Relaxed point defects in ZrS2O8 (Pnma)

Each is one defect in a periodic cell, named by the atoms that it adds and removes. Nearby atoms may have rearranged, and its site needn't be the most stable one. Unless it was free, the lattice is the bulk crystal's, which may come from another functional.

One Zr vacancy (O64S16Zr7), relaxed in r2SCAN:
87
Lattice="8.6276 -5.4717 0 17.2552 0 0 0 0 10.9736" pbc="T T T"
O 23.021 -5.129 0.035
O 8.141 -1.335 0.118
O 14.564 -5.268 0.292
O 5.784 -2.736 0.336
O 16.206 -1.492 0.599
S 14.184 -3.966 0.824
O 8.918 -3.774 0.756
Zr 19.431 -4.074 0.984
S 22.851 -4.033 1
O 9.534 -2.821 1.499
S 8.682 -1.372 1.468
O 21.479 -4.104 1.554
O 9.768 -0.41 1.62
O 13.085 -3.952 1.691
O 17.889 -2.757 1.726
O 15.575 -3.603 1.798
S 16.529 -2.243 1.797
O 23.824 -4.17 2.095
O 7.755 -1.391 2.543
O 3.556 -1.389 2.573
O 11.991 -1.414 2.845
O 16.268 -1.576 3.021
O 19.44 -4.105 3.278
O 10.944 -4.184 3.505
O 5.366 -0.147 3.619
S 4.415 -1.323 3.7
O 13.869 -0.2 3.709
O 13.914 -2.565 3.779
O 5.319 -2.515 3.769
O 17.11 -4.156 3.948
O 8.558 -4.105 3.937
S 12.98 -1.387 3.858
Zr 23.743 -4.129 4.325
S 18.523 -4.133 4.422
S 9.953 -4.1 4.513
Zr 15.031 -4.101 4.509
O 3.723 -1.215 5.002
O 18.737 -5.351 5.215
O 18.722 -2.931 5.248
O 12.459 -1.39 5.244
O 10.05 -2.85 5.331
O 10.016 -5.253 5.465
O 15.914 -0.28 5.55
O 7.253 -2.618 5.716
O 7.168 -0.21 5.705
O 22.309 -4.207 5.868
O 13.499 -4.135 5.873
O 15.81 -2.667 5.88
S 7.375 -1.41 6.526
S 16.061 -1.364 6.511
Zr 2.24 -1.355 6.57
Zr 10.831 -1.368 6.625
O 20.807 -2.847 7.121
O 17.412 -1.38 7.081
O 8.718 -1.342 7.121
O 20.612 -5.2 7.215
S 12.911 -4.114 7.241
S 21.601 -4.1 7.162
O 12.069 -5.325 7.34
O 12 -2.955 7.312
O 6.346 -1.426 7.588
O 15.077 -1.158 7.596
O 9.412 -4.027 8.03
O 18.125 -4.087 8.147
O 13.897 -4.077 8.27
O 22.481 -4.112 8.288
O 19.346 -1.454 8.798
O 10.699 -1.313 8.81
O 16.215 -5.196 9.102
S 17.182 -4.063 9.216
S 8.603 -4.047 9.198
O 7.532 -3.047 9.223
O 16.371 -2.812 9.191
O 13.063 -1.197 9.239
O 4.419 -1.402 9.447
O 25.278 -5.361 9.504
Zr 15.054 -1.275 9.727
Zr 6.427 -1.323 9.753
S 11.706 -1.173 9.897
S 2.995 -1.285 9.957
O 9.612 -3.71 10.34
O 20.196 -5.252 10.442
O 17.773 -4.156 10.572
O 2.822 -0.083 10.685
O 14.221 -2.926 10.786
O 20.041 -2.495 10.829
O 11.595 -2.147 10.917
